Relaxed surfaces of SrPb2O3 (Pnma)

Miller indices refer to the conventional cell with roughly a = 5.9 Å, b = 14.1 Å, c = 5.7 Å. A slab's termination, or an adsorbate's site, needn't be the most stable one. Unless it was free, the lattice is the bulk crystal's, which may come from another functional.

A (010) slab (12 O, 8 Pb and 4 Sr atoms), relaxed in r2SCAN+rVV10:
24
Lattice="5.6441 0 0 0 6.0444 0 0 0 26.8581" pbc="T T F"
Pb 2.867 1.543 7.7
Pb 5.599 4.565 7.7
O 1.243 2.913 8.226
O 1.579 5.935 8.226
Sr 0.235 1.322 9.865
O 3.454 1.831 9.858
Sr 2.587 4.344 9.865
O 5.013 4.853 9.858
O 1.238 2.911 11.511
O 1.584 5.933 11.511
Pb 2.876 1.545 12.027
Pb 5.59 4.567 12.027
Pb 0.054 1.477 14.831
Pb 2.768 4.5 14.831
O 4.06 0.112 15.347
O 4.407 3.134 15.347
O 0.632 1.191 17
Sr 3.058 1.7 16.993
O 2.19 4.213 17
Sr 5.409 4.722 16.993
O 4.065 0.11 18.632
O 4.401 3.132 18.632
Pb 0.045 1.479 19.158
Pb 2.777 4.502 19.158
